Relaxed structures from a DFT study of self-trapped holes (a peroxide at charge +2) in amorphous In-Ga-Zn oxide (In:Ga:Zn = 10:1:1)

They can include metastable forms and reference structures, such as a clean host or a free molecule. Learned potentials proposed many of the starting structures, and made any amorphous part.

A periodic cell (Ga6In60O105Zn6, charge +2), relaxed in r2SCAN:
177
Lattice="13.3499 0 0 0 13.3499 0 0 0 13.3499" pbc="T T T"
O 7.331 3.606 0.123
O 11.018 8.417 0.05
O 3.594 3.477 0.184
In 10.36 12.81 0.293
O 9.405 5.839 0.415
O 11.604 11.052 0.391
Zn 0.584 0.479 0.593
In 7.605 1.481 0.609
O 0.341 4.06 0.705
O 6.222 9.75 0.652
In 4.001 1.439 0.959
In 12.135 2.652 0.996
In 2.208 5.008 0.979
O 0.759 9.142 0.98
O 4.022 12.55 1.053
O 1.428 12.172 1.179
In 12.763 7.466 1.362
O 5.682 5.404 1.462
Zn 13.332 10.93 1.451
In 5.754 11.623 1.643
O 4.199 7.939 1.685
In 10.41 9.511 1.721
O 8.698 10.477 1.674
O 7.22 13.123 1.837
Ga 9.604 6.153 2.18
O 1.223 6.688 2.2
In 2.358 8.603 2.217
O 13.209 1.335 2.309
O 5.386 2.359 2.28
O 10.215 13.159 2.318
In 6.94 4.129 2.394
In 7.272 8.96 2.373
O 10.958 3.374 2.513
O 11.434 6.237 2.592
O 9.12 7.888 2.629
O 7.981 2.287 2.651
O 2.837 1.309 2.817
O 3.185 4.901 2.901
O 11.99 8.927 2.938
In 2.862 12.415 2.934
In 4.763 6.421 3.055
In 8.65 11.996 3.117
O 12.854 11.754 3.209
O 8.604 5.148 3.368
O 2.862 10.308 3.38
O 6.713 10.703 3.367
In 11.887 0.208 3.525
In 6.432 0.964 3.537
O 6.421 7.52 3.596
O 4.952 12.709 3.583
In 4.086 3.151 3.733
O 0.7 3.971 3.67
In 12.132 4.586 3.786
In 1.202 2.021 3.905
In 9.594 2.683 3.901
In 1.689 5.856 4.144
O 3.068 7.633 4.141
O 5.638 4.605 4.155
Zn 11.607 7.415 4.252
In 11.904 10.479 4.489
O 9.878 10.888 4.481
In 8.002 6.863 4.76
O 7.678 13.03 4.758
O 10.49 1.014 4.88
O 13.007 6.204 4.948
Ga 3.294 9.295 4.91
O 5.474 1.974 5.138
In 5.949 11.621 5.071
O 13.209 1.06 5.205
O 2.355 12.741 5.163
O 2.782 2.583 5.353
O 11.025 3.737 5.363
O 8.294 2.977 5.536
O 10 6.572 5.586
O 7.892 8.755 5.665
O 11.865 8.707 5.755
In 6.399 3.712 5.933
O 4.708 10.1 5.851
O 3.579 12.702 6.009
O 2.11 5.466 6.124
Zn 4.058 1.218 6.178
O 12.875 11.214 6.171
In 9.011 0.486 6.304
O 2.178 9.664 6.324
In 9.028 10.429 6.33
O 7.367 5.592 6.414
In 9.401 4.543 6.452
In 0.626 12.892 6.499
In 11.855 2.15 6.678
Ga 10.684 7.73 6.87
In 0.22 9.356 6.887
O 6.983 11.02 6.9
In 0.181 5.726 6.961
In 6.282 8.961 6.95
In 2.88 3.817 7.087
O 4.672 7.635 7.082
O 9.884 12.084 7.318
O 4.961 4.231 7.428
In 3.389 10.996 7.435
O 9.964 1.968 7.548
O 13.176 3.679 7.463
O 7.45 0.483 7.653
O 9.889 9.101 7.742
O 0.952 7.55 7.787
O 12.659 0.483 7.891
O 11.8 6.734 7.944
O 3.776 1.853 7.993
In 5.816 6.105 7.962
O 1.806 12.282 8.186
O 9.491 4.878 8.434
In 2.948 7.762 8.465
O 7.18 8.166 8.709
In 6.747 12.217 8.696
O 7.167 3.061 8.771
O 2.209 4.673 8.839
O 12.957 9.864 8.777
O 4.658 11.985 8.848
In 11.268 12.049 8.865
In 8.578 1.516 9.153
O 2.912 9.786 9.171
In 3.158 0.197 9.311
In 5.175 2.933 9.267
In 0.498 3.644 9.488
In 10.816 5.84 9.624
O 4.369 6.739 9.612
In 9.018 9.223 9.612
Ga 13.312 0.753 9.658
Ga 8.204 4.387 9.687
O 6.765 5.491 9.724
In 13.083 7.872 9.703
O 1.62 1.557 9.895
In 1.032 10.94 9.938
O 7.757 10.902 9.968
O 10.149 0.267 10.063
O 12.4 2.258 10.184
O 12.703 5.37 10.213
O 12.881 12.422 10.229
O 7.232 0.256 10.384
O 1.679 7.334 10.369
O 10.462 10.707 10.369
O 10.968 7.84 10.495
O 4.442 1.248 10.613
In 6.432 7.391 10.557
O 9.072 2.985 10.717
In 2.945 5.596 10.728
In 4.11 10.53 10.846
Zn 8.949 12.308 10.829
O 4.39 3.95 10.97
O 2.561 12.011 11.017
O 9.258 5.579 11.057
O 5.606 9.164 11.292
O 0.178 9.491 11.334
O 1.471 4.071 11.393
Ga 5.775 0.248 11.511
In 10.852 1.771 11.457
O 8.261 8.54 11.505
In 2.825 2.489 11.662
In 11.598 9.931 11.923
O 5.5 11.823 11.89
In 7.184 10.423 12.138
In 13.024 4.874 12.248
O 5.848 6.555 12.349
In 9.7 7.264 12.261
In 1.537 8.155 12.368
O 3.162 9.466 12.514
O 11.263 3.635 12.622
In 9.174 4.077 12.618
O 8.75 11.815 12.64
O 2.88 6.372 12.806
O 13.235 6.837 12.806
In 5.381 4.597 12.91
O 2.302 0.988 13.022
O 5.76 1.229 13.044
Zn 2.671 12.258 12.961
O 12.121 0.83 13.126
O 9.469 1.37 13.088
In 4.752 8.169 13.095

A periodic cell (Ga6In60O105Zn6, charge +2), relaxed in HSE06:
177
Lattice="13.3499 0 0 0 13.3499 0 0 0 13.3499" pbc="T T T"
O 11.027 8.441 0.008
O 7.349 3.612 0.113
O 3.601 3.466 0.176
In 10.345 12.794 0.312
O 9.428 5.872 0.379
O 11.613 11.066 0.372
Zn 0.586 0.494 0.627
In 7.606 1.499 0.623
O 0.35 4.036 0.693
O 6.241 9.772 0.658
In 4.005 1.439 0.97
In 12.131 2.661 1.023
In 2.203 4.996 0.971
O 0.767 9.127 0.999
O 4.039 12.546 1.078
O 1.435 12.183 1.202
O 5.676 5.384 1.446
In 12.775 7.459 1.378
Zn 13.342 10.931 1.457
In 5.781 11.644 1.649
O 4.169 7.916 1.655
In 10.428 9.517 1.674
O 8.742 10.514 1.723
O 7.228 13.145 1.858
Ga 9.604 6.185 2.15
O 1.224 6.685 2.216
In 2.359 8.596 2.232
O 13.207 1.347 2.334
O 5.382 2.351 2.291
O 10.213 13.181 2.322
In 6.946 4.144 2.392
In 7.303 8.992 2.362
O 10.96 3.349 2.554
O 11.432 6.229 2.588
O 9.133 7.923 2.561
O 7.974 2.312 2.67
O 2.83 1.305 2.824
O 3.182 4.897 2.886
O 11.972 8.927 2.93
In 4.766 6.425 3.021
In 2.886 12.415 2.951
In 8.673 12.022 3.144
O 12.781 11.75 3.192
O 8.577 5.212 3.333
O 2.861 10.303 3.389
O 6.72 10.715 3.355
In 11.884 0.22 3.526
In 6.432 0.969 3.549
O 6.431 7.527 3.531
O 4.966 12.712 3.616
In 4.088 3.158 3.723
O 0.685 3.961 3.679
In 12.123 4.578 3.801
In 1.204 2.02 3.922
In 9.589 2.663 3.933
O 5.629 4.62 4.13
In 1.69 5.836 4.136
O 3.084 7.631 4.136
Zn 11.621 7.414 4.245
In 11.886 10.473 4.491
O 9.877 10.919 4.533
In 7.964 6.884 4.747
O 7.684 13.039 4.767
O 10.474 0.997 4.878
O 13.006 6.19 4.947
Ga 3.31 9.292 4.914
O 5.49 2 5.136
In 5.981 11.604 5.064
O 13.202 1.067 5.216
O 2.335 12.754 5.167
O 2.799 2.596 5.344
O 11.018 3.743 5.38
O 8.304 3.076 5.537
O 9.976 6.605 5.579
O 7.851 8.764 5.652
O 11.88 8.703 5.757
In 6.398 3.751 5.898
O 4.716 10.12 5.853
O 3.525 12.721 6.003
O 2.097 5.43 6.106
O 12.943 11.177 6.118
Zn 4.073 1.223 6.169
In 9.053 0.407 6.332
O 2.214 9.638 6.345
In 9.021 10.397 6.343
In 9.4 4.627 6.419
O 7.333 5.638 6.399
In 0.604 12.885 6.504
In 11.849 2.16 6.696
Ga 10.708 7.729 6.872
In 0.251 9.337 6.871
O 6.995 11.027 6.9
In 0.19 5.709 6.953
In 6.274 8.975 6.965
In 2.896 3.813 7.081
O 4.674 7.655 7.101
O 9.91 12.034 7.334
O 4.971 4.222 7.414
In 3.385 11.015 7.428
O 13.148 3.685 7.483
O 9.981 1.879 7.555
O 7.492 0.469 7.671
O 9.857 9.061 7.74
O 0.971 7.523 7.771
O 12.666 0.489 7.893
In 5.77 6.1 7.95
O 11.811 6.709 7.927
O 3.79 1.851 7.994
O 1.801 12.281 8.19
O 9.51 4.84 8.414
In 2.944 7.786 8.474
O 7.157 8.261 8.736
In 6.733 12.23 8.693
O 7.146 3.06 8.847
O 2.205 4.611 8.838
O 13.033 9.817 8.767
O 4.655 12.026 8.801
In 11.204 12.102 8.933
In 8.58 1.538 9.155
O 2.947 9.796 9.173
In 3.159 0.197 9.303
In 5.156 2.92 9.272
In 0.486 3.617 9.493
In 10.831 5.813 9.601
O 4.338 6.718 9.596
In 8.985 9.27 9.599
Ga 13.319 0.735 9.657
Ga 8.209 4.405 9.675
O 6.806 5.558 9.661
In 13.086 7.877 9.691
O 1.623 1.531 9.9
In 1.036 10.935 9.935
O 7.753 10.947 9.973
O 10.121 0.276 10.105
O 12.409 2.221 10.218
O 12.678 5.294 10.232
O 12.874 12.403 10.212
O 7.207 0.279 10.388
O 1.653 7.313 10.365
O 10.479 10.669 10.354
In 6.432 7.405 10.544
O 11.025 7.783 10.478
O 4.422 1.244 10.624
O 9.098 3.001 10.715
In 2.925 5.575 10.711
In 4.095 10.509 10.875
Zn 8.855 12.391 10.885
O 4.391 3.947 10.964
O 9.261 5.588 11.029
O 2.558 11.987 11.029
O 5.61 9.161 11.309
O 0.189 9.496 11.341
O 1.468 4.048 11.386
Ga 5.756 0.25 11.519
In 10.852 1.779 11.49
O 8.274 8.537 11.477
In 2.822 2.485 11.668
In 11.619 9.955 11.913
O 5.494 11.817 11.864
In 7.179 10.415 12.131
In 9.735 7.278 12.214
In 13.024 4.855 12.253
O 5.817 6.546 12.316
In 1.522 8.123 12.364
O 3.159 9.402 12.492
In 9.169 4.117 12.595
O 8.763 11.751 12.649
O 11.242 3.63 12.659
O 2.846 6.329 12.788
O 13.236 6.807 12.838
In 5.369 4.596 12.903
O 2.313 0.994 13.037
Zn 2.668 12.285 12.976
O 5.767 1.208 13.064
O 9.429 1.29 13.052
In 4.759 8.159 13.09
O 12.107 0.85 13.165

A periodic cell (Ga6In60O105Zn6, charge +1, net moment 1 μB), relaxed in r2SCAN:
177
Lattice="13.3499 0 0 0 13.3499 0 0 0 13.3499" pbc="T T T"
O 3.612 3.5 0.144
O 7.34 3.632 0.087
O 10.97 8.448 0.053
In 10.379 12.818 0.281
O 9.451 5.814 0.42
O 11.585 11.045 0.404
Zn 0.591 0.502 0.603
In 7.597 1.519 0.596
O 6.295 9.644 0.624
O 0.374 4.071 0.702
In 4.009 1.471 0.945
In 12.19 2.669 1.036
In 2.229 5.017 0.97
O 0.747 9.148 0.988
In 5.802 11.646 1.238
O 1.387 12.176 1.194
O 3.973 12.577 1.159
O 5.671 5.449 1.442
In 12.742 7.482 1.386
Zn 13.293 10.924 1.472
O 4.208 7.979 1.723
In 10.306 9.514 1.728
O 8.582 10.506 1.829
O 7.166 13.161 1.816
O 5.435 2.402 2.235
Ga 9.601 6.17 2.185
O 1.21 6.694 2.207
In 2.342 8.605 2.243
O 13.223 1.312 2.317
O 10.187 13.181 2.286
In 6.916 4.152 2.365
O 10.99 3.371 2.537
O 9.034 7.896 2.547
In 7.149 9.037 2.536
O 7.999 2.314 2.605
O 11.431 6.227 2.599
O 2.865 1.503 2.723
O 3.18 4.924 2.884
O 11.917 8.941 2.926
In 2.727 12.433 2.984
In 4.755 6.435 3.078
In 8.619 12.094 3.147
O 12.781 11.77 3.194
O 6.375 10.906 3.271
O 8.604 5.124 3.352
O 2.763 10.32 3.424
In 11.843 0.241 3.528
In 6.452 1.022 3.528
In 4.041 3.137 3.684
O 0.679 3.904 3.732
O 6.417 7.498 3.701
O 4.825 12.846 3.735
In 9.568 2.727 3.883
In 12.122 4.58 3.856
In 1.227 1.912 3.992
O 5.614 4.607 4.124
In 1.673 5.81 4.142
O 3.05 7.633 4.155
Zn 11.596 7.427 4.257
In 11.887 10.498 4.502
O 9.859 10.926 4.476
O 10.341 0.98 4.8
In 8.072 6.795 4.8
O 7.626 13.036 4.771
Ga 3.317 9.3 4.911
O 2.122 13.276 4.859
O 13.017 6.206 4.966
O 5.369 1.949 5.071
O 13.013 1.153 5.207
In 5.909 11.73 5.245
O 2.784 2.618 5.372
O 10.928 3.729 5.386
O 8.167 2.773 5.502
O 10.091 6.701 5.477
O 7.931 8.763 5.583
O 11.97 8.751 5.764
O 4.789 10.001 5.795
In 6.312 3.662 5.872
Zn 3.868 0.977 6.004
O 2.146 5.468 6.124
O 12.898 11.281 6.159
In 9 0.509 6.305
O 2.261 9.765 6.346
In 9.056 10.436 6.335
O 7.432 5.457 6.402
In 0.704 12.951 6.364
O 4.603 12.663 6.617
In 11.897 2.18 6.718
In 9.3 4.122 6.668
Ga 10.756 7.74 6.834
In 6.319 8.906 6.875
In 0.305 9.446 6.867
In 0.246 5.767 6.982
O 7.06 10.941 6.973
In 2.918 3.799 7.094
O 4.718 7.574 7.082
O 9.966 12.104 7.286
O 4.997 4.239 7.437
O 9.946 2.121 7.549
O 13.142 3.738 7.487
In 3.547 11.06 7.459
O 7.546 0.435 7.732
O 9.927 9.093 7.718
O 0.997 7.623 7.773
O 12.742 0.497 7.854
O 3.792 1.883 7.949
In 5.904 6.08 7.956
O 11.858 6.778 7.965
O 1.912 12.337 8.104
O 9.429 5 8.462
In 2.995 7.79 8.451
O 7.202 8.081 8.66
O 12.959 9.959 8.743
In 6.72 12.179 8.696
O 7.225 3.038 8.811
O 2.182 4.718 8.81
In 11.391 11.944 8.789
In 3.24 0.23 9.232
In 8.593 1.466 9.244
In 5.203 2.917 9.237
O 2.92 9.807 9.16
O 4.72 11.871 9.231
In 0.507 3.654 9.491
Ga 0.018 0.749 9.617
In 10.844 5.857 9.615
O 4.377 6.751 9.624
In 9.047 9.176 9.578
In 13.092 7.935 9.667
Ga 8.223 4.392 9.752
O 6.75 5.451 9.772
O 1.671 1.556 9.886
In 1.095 10.957 9.929
O 7.787 10.855 9.971
O 10.194 0.246 10.063
O 12.432 2.238 10.161
O 12.699 5.345 10.233
O 12.935 12.424 10.198
O 10.502 10.683 10.324
O 7.255 0.173 10.439
O 1.663 7.345 10.369
In 6.402 7.388 10.531
O 10.975 7.848 10.486
O 4.487 1.214 10.61
O 9.126 2.976 10.729
In 2.941 5.604 10.709
Zn 9.04 12.225 10.808
O 4.383 3.937 10.927
In 4.125 10.546 10.899
O 9.301 5.553 11.077
O 2.563 11.994 11.091
O 5.62 9.175 11.281
O 0.172 9.5 11.309
O 1.484 4.075 11.389
Ga 5.792 0.202 11.538
In 10.909 1.747 11.463
O 8.27 8.473 11.454
In 2.84 2.479 11.631
In 11.592 9.939 11.933
In 7.264 10.329 12.101
O 5.6 11.814 12.221
In 13.04 4.887 12.258
O 5.842 6.556 12.331
In 9.713 7.241 12.268
In 1.525 8.159 12.371
O 3.18 9.439 12.538
O 11.303 3.606 12.643
In 9.224 4.051 12.639
O 8.872 11.664 12.629
O 2.875 6.385 12.801
O 13.202 6.857 12.82
In 5.385 4.605 12.885
O 2.3 1.001 13.015
O 5.754 1.244 13.033
O 9.445 1.338 13.044
Zn 2.641 12.279 13.009
O 12.124 0.835 13.133
In 4.769 8.149 13.121

A periodic cell (Ga6In60O105Zn6, charge +1, net moment 1 μB), relaxed in HSE06:
177
Lattice="13.3499 0 0 0 13.3499 0 0 0 13.3499" pbc="T T T"
O 10.966 8.46 0.02
O 3.632 3.495 0.138
O 7.354 3.629 0.071
In 10.37 12.802 0.287
O 9.455 5.839 0.4
O 11.581 11.047 0.36
Zn 0.595 0.509 0.613
In 7.609 1.522 0.609
O 6.31 9.658 0.628
O 0.381 4.051 0.701
In 4.023 1.478 0.972
In 2.232 4.992 0.973
O 0.756 9.122 1
In 12.191 2.667 1.052
O 1.381 12.164 1.173
O 3.985 12.566 1.212
In 5.821 11.645 1.259
O 5.685 5.436 1.431
In 12.75 7.466 1.402
Zn 13.281 10.907 1.449
O 4.174 7.945 1.686
In 10.316 9.508 1.692
O 7.16 13.171 1.85
O 8.629 10.523 1.873
Ga 9.598 6.188 2.169
O 1.2 6.678 2.23
O 13.218 1.307 2.324
O 5.455 2.405 2.254
In 2.334 8.567 2.257
O 10.188 13.193 2.277
In 6.921 4.156 2.366
O 9.048 7.914 2.512
In 7.183 9.064 2.547
O 8.013 2.333 2.605
O 11.007 3.353 2.563
O 11.429 6.213 2.597
O 2.86 1.61 2.706
O 3.186 4.928 2.876
O 11.902 8.931 2.916
In 4.77 6.439 3.049
In 2.673 12.371 2.961
O 12.704 11.75 3.156
In 8.646 12.11 3.166
O 8.589 5.157 3.331
O 6.358 10.882 3.264
O 2.767 10.281 3.418
In 11.841 0.24 3.525
In 6.481 1.05 3.543
In 4.04 3.139 3.689
O 6.441 7.494 3.655
O 0.679 3.882 3.77
O 4.771 12.91 3.759
In 9.579 2.716 3.893
In 12.131 4.569 3.862
In 1.234 1.889 3.998
O 5.604 4.623 4.106
In 1.679 5.785 4.14
O 3.07 7.615 4.154
Zn 11.591 7.416 4.257
In 11.874 10.484 4.497
O 9.861 10.956 4.529
O 1.972 13.238 4.721
O 10.302 0.951 4.773
In 8.064 6.808 4.801
O 7.614 13.037 4.77
Ga 3.328 9.278 4.914
O 13.019 6.191 4.963
O 5.417 1.995 5.075
O 12.981 1.17 5.215
In 5.916 11.69 5.199
O 2.815 2.575 5.41
O 10.931 3.726 5.389
O 8.175 2.832 5.493
O 10.08 6.727 5.479
O 7.909 8.763 5.594
In 6.326 3.724 5.845
O 11.98 8.746 5.765
O 4.793 9.99 5.8
Zn 4.006 1.061 6.115
O 2.133 5.428 6.115
O 12.942 11.251 6.108
In 9.016 0.482 6.314
O 2.273 9.763 6.34
In 0.68 12.947 6.34
O 7.425 5.49 6.409
In 9.048 10.425 6.35
O 4.582 12.645 6.517
In 11.908 2.197 6.734
In 9.316 4.12 6.669
Ga 10.767 7.747 6.838
In 6.318 8.915 6.894
In 0.324 9.434 6.852
In 0.248 5.761 6.97
O 7.057 10.953 6.965
In 2.933 3.798 7.098
O 4.726 7.585 7.112
O 9.962 12.099 7.303
O 5.009 4.231 7.434
In 3.537 11.083 7.43
O 9.948 2.106 7.534
O 13.112 3.76 7.516
O 7.572 0.438 7.746
O 1.026 7.599 7.746
O 9.904 9.078 7.722
O 12.748 0.512 7.849
O 3.831 1.876 8
In 5.878 6.078 7.959
O 11.87 6.781 7.967
O 1.929 12.373 8.065
O 9.455 4.976 8.461
In 2.995 7.805 8.463
O 7.186 8.141 8.684
O 13.03 9.904 8.739
In 6.724 12.188 8.688
O 2.189 4.654 8.823
O 7.213 3.044 8.879
In 11.307 12.042 8.86
O 2.935 9.82 9.143
O 4.719 11.888 9.19
In 3.236 0.221 9.266
In 8.59 1.487 9.252
In 5.2 2.922 9.265
In 0.491 3.644 9.505
Ga 0.035 0.741 9.606
In 10.856 5.861 9.609
O 4.352 6.739 9.623
In 13.099 7.943 9.647
In 9.019 9.212 9.572
O 6.779 5.499 9.742
Ga 8.234 4.411 9.753
O 1.679 1.537 9.902
In 1.093 10.939 9.928
O 7.777 10.884 9.972
O 10.173 0.256 10.083
O 12.441 2.206 10.181
O 12.94 12.411 10.163
O 12.668 5.284 10.262
O 10.497 10.681 10.324
O 7.24 0.188 10.439
O 1.637 7.325 10.36
In 6.385 7.404 10.524
O 11.006 7.831 10.483
O 4.479 1.214 10.641
O 9.151 2.988 10.732
In 2.924 5.588 10.706
Zn 8.971 12.274 10.849
O 4.39 3.943 10.934
In 4.127 10.545 10.875
O 9.307 5.564 11.064
O 2.565 11.979 11.075
O 5.627 9.193 11.278
O 0.178 9.5 11.317
O 1.478 4.052 11.389
O 8.276 8.484 11.44
In 10.913 1.76 11.487
Ga 5.789 0.205 11.557
In 2.847 2.481 11.648
In 11.599 9.929 11.909
In 7.256 10.332 12.101
In 9.72 7.255 12.243
O 5.579 11.815 12.216
In 13.044 4.878 12.274
O 5.797 6.572 12.311
In 1.514 8.131 12.366
O 3.178 9.399 12.482
In 9.224 4.082 12.628
O 8.839 11.659 12.645
O 11.289 3.604 12.675
O 2.818 6.341 12.787
O 13.195 6.838 12.846
In 5.384 4.619 12.886
O 2.329 0.996 13.028
O 9.422 1.277 13.015
Zn 2.661 12.3 13.007
O 12.115 0.849 13.146
O 5.767 1.215 13.07
In 4.78 8.183 13.117

A periodic cell (Ga6In60O105Zn6, charge +1, net moment 1 μB), relaxed in HSE06:
177
Lattice="13.3499 0 0 0 13.3499 0 0 0 13.3499" pbc="T T T"
O 11.019 8.451 0.009
O 3.614 3.489 0.134
O 7.346 3.614 0.09
In 10.351 12.805 0.327
O 9.452 5.83 0.401
O 11.617 11.072 0.375
Zn 0.606 0.505 0.612
In 7.587 1.484 0.624
O 0.381 4.043 0.681
O 6.244 9.768 0.708
In 4.024 1.454 0.926
In 12.178 2.676 1.049
In 2.22 5.011 0.962
O 0.766 9.143 1.002
O 4.019 12.571 1.117
O 1.432 12.203 1.219
O 5.67 5.4 1.438
In 12.775 7.467 1.401
Zn 13.341 10.947 1.47
O 4.179 7.944 1.681
In 10.411 9.523 1.678
In 5.723 11.622 1.731
O 8.721 10.518 1.769
O 7.184 13.133 1.874
O 5.425 2.369 2.232
Ga 9.616 6.164 2.17
O 1.225 6.703 2.224
In 2.353 8.611 2.249
O 13.223 1.325 2.322
O 10.182 13.196 2.327
In 6.936 4.14 2.362
O 9.133 7.911 2.476
In 7.305 8.985 2.451
O 7.973 2.303 2.631
O 10.991 3.336 2.574
O 11.445 6.214 2.586
O 2.854 1.482 2.725
O 3.178 4.936 2.866
O 11.956 8.931 2.937
In 4.785 6.442 3.039
In 2.835 12.502 3.025
O 12.73 11.766 3.181
In 8.648 12.035 3.169
O 8.602 5.144 3.332
O 2.85 10.339 3.396
O 6.686 10.713 3.426
In 11.854 0.25 3.527
In 6.399 0.981 3.556
In 4.055 3.162 3.639
O 6.5 7.456 3.597
O 0.642 3.942 3.697
O 4.915 12.721 3.66
In 1.214 1.979 3.947
In 9.556 2.684 3.895
In 12.088 4.592 3.869
O 5.617 4.615 4.102
In 1.671 5.811 4.133
O 3.087 7.643 4.139
Zn 11.577 7.433 4.257
In 11.881 10.493 4.506
O 9.862 10.913 4.544
In 8.042 6.77 4.837
O 7.652 13.044 4.781
O 10.399 0.998 4.862
Ga 3.328 9.307 4.895
O 13.002 6.207 4.961
O 2.238 13.281 4.977
O 5.34 1.983 5.068
O 13.07 1.153 5.182
In 5.973 11.655 5.162
O 2.751 2.728 5.304
O 10.908 3.734 5.394
O 8.154 2.8 5.5
O 10.071 6.738 5.467
O 7.9 8.7 5.685
In 6.297 3.684 5.849
O 11.95 8.76 5.782
O 4.758 10.035 5.846
Zn 3.771 1.082 5.924
O 2.112 5.484 6.116
O 12.958 11.265 6.107
In 9.008 0.469 6.314
O 2.23 9.745 6.302
O 7.4 5.452 6.426
In 9.037 10.394 6.364
In 0.699 12.953 6.367
O 4.5 12.677 6.477
In 11.889 2.176 6.676
In 9.287 4.079 6.691
Ga 10.736 7.746 6.846
In 6.303 8.923 6.948
In 0.291 9.429 6.861
In 0.215 5.769 6.965
O 7.04 10.965 6.963
In 2.904 3.831 7.075
O 4.717 7.59 7.13
O 9.945 12.082 7.311
O 4.979 4.232 7.432
In 3.478 10.989 7.448
O 9.94 2.098 7.541
O 13.108 3.746 7.48
O 7.549 0.438 7.734
O 12.744 0.532 7.828
O 0.996 7.606 7.761
O 9.899 9.076 7.76
O 3.755 1.865 7.897
In 5.859 6.069 7.984
O 11.844 6.775 7.965
O 1.912 12.316 8.081
O 9.432 4.972 8.466
In 2.967 7.758 8.482
O 7.18 8.158 8.732
O 13.011 9.914 8.748
In 6.773 12.18 8.726
O 2.167 4.677 8.808
O 7.187 3.052 8.857
In 11.294 12.024 8.863
O 4.705 11.929 8.98
In 3.199 0.233 9.217
In 8.581 1.5 9.238
In 5.16 2.898 9.215
O 2.942 9.783 9.164
In 0.469 3.654 9.48
Ga 0 0.76 9.598
In 10.828 5.862 9.614
O 4.348 6.724 9.633
In 9.023 9.209 9.625
In 13.079 7.94 9.655
Ga 8.211 4.408 9.759
O 6.769 5.508 9.762
O 1.655 1.545 9.876
In 1.077 10.95 9.934
O 7.789 10.886 10
O 10.174 0.266 10.073
O 12.421 2.224 10.188
O 12.923 12.426 10.151
O 12.651 5.296 10.251
O 7.257 0.217 10.419
O 1.625 7.314 10.358
O 10.502 10.688 10.351
O 10.984 7.832 10.482
O 4.469 1.227 10.559
In 6.41 7.409 10.567
O 9.125 2.99 10.733
In 2.918 5.576 10.71
O 4.373 3.927 10.915
In 4.125 10.544 10.86
Zn 8.984 12.288 10.853
O 2.56 11.984 11.042
O 9.288 5.573 11.075
O 5.625 9.184 11.325
O 0.181 9.499 11.314
O 1.462 4.052 11.367
Ga 5.774 0.23 11.502
In 10.897 1.753 11.499
O 8.268 8.521 11.508
In 2.828 2.483 11.626
In 11.616 9.95 11.927
O 5.51 11.818 11.927
In 7.192 10.424 12.178
In 13.032 4.872 12.26
O 5.796 6.569 12.341
In 9.714 7.265 12.263
In 1.519 8.13 12.358
O 3.16 9.412 12.479
In 9.205 4.074 12.631
O 8.822 11.718 12.647
O 11.276 3.607 12.671
O 2.827 6.342 12.779
In 5.376 4.606 12.886
O 13.225 6.825 12.85
O 2.326 0.995 12.996
O 5.77 1.228 13.019
O 9.423 1.296 13.05
Zn 2.679 12.274 12.998
In 4.77 8.204 13.117
O 12.112 0.85 13.163
